Relaxed structures from a DFT study of Mn at the Σ3 (111)[1-10] symmetric tilt grain boundary (coherent twin) in fcc Cu

They can include metastable forms and reference structures, such as a clean host or a free molecule. Learned potentials proposed many of the starting structures, and made any amorphous part.

A bicrystal and its third vector (Cu143Mn, net moment 3.9 μB), relaxed in r2SCAN:
144
Lattice="7.5851 -4.3793 0 7.5851 4.3793 0 0 0 24.7865" pbc="T T T"
Cu 5.044 -2.182 0.001
Cu 7.572 -2.182 -0.001
Cu 10.1 -2.183 0
Cu 1.251 0.007 0
Cu 3.779 0.008 0
Cu 6.308 0.007 0.001
Cu 8.836 0.008 0.001
Cu 11.365 0.008 0.001
Cu 13.893 0.007 0.001
Cu 5.045 2.197 -0.001
Cu 7.572 2.197 0.001
Cu 10.1 2.197 -0.001
Cu 6.308 -2.911 2.068
Cu 8.835 -2.911 2.066
Cu 2.515 -0.723 2.066
Cu 5.043 -0.722 2.066
Cu 7.571 -0.722 2.068
Cu 10.1 -0.723 2.066
Cu 12.629 -0.722 2.068
Cu 3.78 1.468 2.066
Cu 6.308 1.468 2.068
Cu 8.836 1.467 2.068
Cu 11.364 1.467 2.068
Cu 7.573 3.658 2.066
Cu 7.571 -3.64 4.128
Cu 3.778 -1.453 4.128
Cu 8.834 -1.452 4.128
Cu 11.365 -1.452 4.128
Cu 6.303 -1.449 4.127
Cu 2.514 0.738 4.124
Cu 5.043 0.739 4.128
Cu 7.571 0.738 4.13
Cu 10.099 0.733 4.127
Cu 12.628 0.738 4.13
Cu 6.311 2.93 4.127
Cu 8.836 2.927 4.128
Cu 5.038 -2.18 6.195
Cu 7.562 -2.176 6.183
Cu 10.099 -2.181 6.185
Cu 1.249 0.009 6.185
Cu 3.778 0.009 6.185
Cu 6.303 0.011 6.195
Cu 8.834 0.005 6.195
Cu 11.363 0.005 6.195
Cu 13.894 0.011 6.195
Cu 5.05 2.203 6.183
Cu 7.574 2.199 6.195
Cu 10.099 2.189 6.183
Cu 8.819 -2.902 8.235
Cu 2.513 -0.738 8.235
Cu 3.791 1.477 8.235
Cu 6.299 -2.905 8.257
Cu 5.034 -0.717 8.261
Cu 7.561 -0.718 8.257
Cu 10.098 -0.729 8.261
Cu 12.634 -0.718 8.257
Cu 6.312 1.474 8.257
Cu 8.835 1.461 8.257
Cu 11.361 1.461 8.257
Cu 7.576 3.663 8.261
Cu 7.542 -3.639 10.327
Cu 3.789 -1.473 10.327
Cu 6.304 -1.45 10.327
Cu 8.819 -1.427 10.327
Cu 11.375 -1.428 10.327
Mn 2.512 0.74 10.331
Cu 5.066 0.74 10.327
Cu 7.569 0.74 10.326
Cu 10.097 0.739 10.327
Cu 12.625 0.74 10.326
Cu 6.305 2.929 10.327
Cu 8.82 2.906 10.327
Cu 5.047 -2.183 12.402
Cu 7.575 -2.183 12.401
Cu 10.097 -2.16 12.425
Cu 1.231 0 12.425
Cu 3.792 0.001 12.425
Cu 6.311 0.006 12.403
Cu 8.833 0.018 12.403
Cu 11.361 0.018 12.403
Cu 13.883 0.006 12.403
Cu 5.033 2.196 12.401
Cu 7.562 2.196 12.403
Cu 10.097 2.207 12.401
Cu 7.564 -3.637 14.479
Cu 3.777 -1.455 14.479
Cu 6.303 -1.449 14.471
Cu 8.829 -1.447 14.479
Cu 11.366 -1.447 14.479
Cu 2.512 0.74 14.477
Cu 5.045 0.742 14.479
Cu 7.569 0.74 14.472
Cu 10.097 0.738 14.471
Cu 12.626 0.74 14.472
Cu 6.306 2.93 14.471
Cu 8.833 2.924 14.479
Cu 6.304 -2.909 16.536
Cu 8.833 -2.91 16.536
Cu 2.513 -0.721 16.536
Cu 5.04 -0.72 16.536
Cu 7.567 -0.72 16.536
Cu 10.098 -0.722 16.536
Cu 12.629 -0.72 16.536
Cu 3.777 1.469 16.536
Cu 6.307 1.471 16.536
Cu 8.834 1.467 16.536
Cu 11.362 1.467 16.536
Cu 7.571 3.659 16.536
Cu 5.041 -2.181 18.598
Cu 7.57 -2.181 18.598
Cu 10.099 -2.181 18.598
Cu 1.249 0.009 18.598
Cu 3.778 0.009 18.598
Cu 6.306 0.009 18.598
Cu 8.835 0.008 18.598
Cu 11.363 0.008 18.598
Cu 13.892 0.009 18.597
Cu 5.042 2.198 18.598
Cu 7.571 2.199 18.598
Cu 10.099 2.198 18.598
Cu 7.571 -3.641 20.66
Cu 3.779 -1.452 20.66
Cu 6.307 -1.452 20.66
Cu 8.835 -1.452 20.66
Cu 11.364 -1.452 20.66
Cu 2.514 0.738 20.658
Cu 5.043 0.738 20.66
Cu 7.571 0.738 20.658
Cu 10.099 0.738 20.66
Cu 12.628 0.738 20.658
Cu 6.307 2.928 20.661
Cu 8.835 2.928 20.66
Cu 6.307 -2.913 22.72
Cu 8.836 -2.912 22.72
Cu 2.515 -0.722 22.72
Cu 5.043 -0.722 22.721
Cu 7.572 -0.721 22.72
Cu 10.1 -0.723 22.721
Cu 12.628 -0.721 22.72
Cu 3.779 1.467 22.72
Cu 6.308 1.467 22.72
Cu 8.835 1.468 22.72
Cu 11.365 1.468 22.72
Cu 7.572 3.657 22.721

A bicrystal and its third vector (Cu71Mn, net moment 4.1 μB), relaxed in r2SCAN:
72
Lattice="5.0567 4.3793 -0.0005 -2.5284 4.3793 0.0008 -0.0042 0.0022 24.8177" pbc="T T T"
Cu -1.268 4.386 -0.002
Cu 1.261 4.386 -0.002
Cu 3.789 4.386 -0.003
Cu 1.259 1.467 2.063
Cu -0.004 3.657 2.063
Cu 2.523 3.656 2.065
Cu 1.259 5.846 2.065
Cu 3.787 5.846 2.065
Cu 2.521 8.035 2.062
Cu -0.006 0.733 4.122
Cu -1.27 2.927 4.119
Cu 1.259 2.925 4.126
Cu -0.005 5.114 4.126
Cu 2.523 5.115 4.128
Cu 1.259 7.304 4.13
Cu -0.012 2.191 6.173
Cu 2.523 2.195 6.19
Cu -1.271 4.383 6.186
Cu 1.26 4.383 6.19
Cu 3.785 4.381 6.198
Cu 2.528 6.577 6.186
Cu 1.246 1.468 8.238
Cu -0.008 3.642 8.238
Cu 1.272 5.851 8.244
Cu 2.521 3.649 8.272
Cu 3.784 5.841 8.258
Cu 2.527 8.037 8.264
Cu -0.022 0.738 10.338
Cu -1.286 2.906 10.337
Cu 1.256 2.922 10.338
Mn -0.008 5.112 10.344
Cu 2.536 5.106 10.34
Cu 1.273 7.317 10.343
Cu -0.007 2.196 12.416
Cu 2.521 2.205 12.445
Cu -1.289 4.372 12.441
Cu 1.268 4.376 12.445
Cu 3.786 4.385 12.425
Cu 2.515 6.566 12.421
Cu -0.009 0.735 14.499
Cu -1.272 2.917 14.499
Cu 1.254 2.92 14.507
Cu -0.009 5.111 14.5
Cu 2.524 5.112 14.501
Cu 1.26 7.305 14.501
Cu 1.255 1.462 16.562
Cu -0.01 3.654 16.563
Cu 2.52 3.653 16.561
Cu 1.256 5.843 16.56
Cu 3.784 5.844 16.564
Cu 2.521 8.033 16.56
Cu -0.009 2.197 18.625
Cu 2.519 2.196 18.624
Cu -1.274 4.385 18.626
Cu 1.255 4.386 18.624
Cu 3.783 4.385 18.622
Cu 2.519 6.576 18.624
Cu -0.011 0.738 20.686
Cu -1.275 2.928 20.689
Cu 1.253 2.928 20.688
Cu -0.011 5.118 20.687
Cu 2.518 5.118 20.685
Cu 1.254 7.308 20.688
Cu 1.251 1.469 22.747
Cu -0.012 3.661 22.749
Cu 2.516 3.661 22.748
Cu 1.253 5.849 22.747
Cu 3.78 5.849 22.748
Cu 2.515 8.039 22.748
Cu -0.008 2.198 24.814
Cu 2.521 2.198 24.813
Cu 2.52 6.577 24.814

A bicrystal and its third vector (Cu35Mn, net moment 3.8 μB), relaxed in r2SCAN:
36
Lattice="3.7926 2.1896 0 -3.7926 2.1896 0 0 -0.0004 24.8511" pbc="T T T"
Cu -1.273 1.466 2.059
Cu 1.255 1.467 2.059
Cu -0.008 3.657 2.059
Cu -0.009 0.737 4.123
Cu -1.273 2.927 4.114
Cu 1.255 2.927 4.123
Cu -2.534 2.199 6.181
Cu -0.013 2.199 6.181
Cu 2.519 2.193 6.181
Cu -1.274 1.454 8.246
Cu 1.243 1.474 8.246
Cu 0.001 3.663 8.246
Cu -0.011 0.738 10.352
Mn -1.275 2.927 10.358
Cu 1.253 2.927 10.351
Cu -2.553 2.188 12.466
Cu 0.005 2.188 12.465
Cu 2.518 2.214 12.466
Cu -0.009 0.736 14.542
Cu -1.273 2.926 14.522
Cu 1.255 2.926 14.542
Cu -1.273 1.468 16.595
Cu 1.257 1.465 16.595
Cu -0.01 3.655 16.595
Cu -2.538 2.195 18.657
Cu -0.008 2.195 18.657
Cu 2.52 2.197 18.657
Cu -0.008 0.736 20.717
Cu -1.273 2.925 20.718
Cu 1.256 2.925 20.717
Cu -1.273 1.464 22.778
Cu 1.255 1.466 22.778
Cu -0.007 3.656 22.778
Cu -2.536 2.196 24.844
Cu -0.009 2.196 24.844
Cu 2.52 2.195 24.844
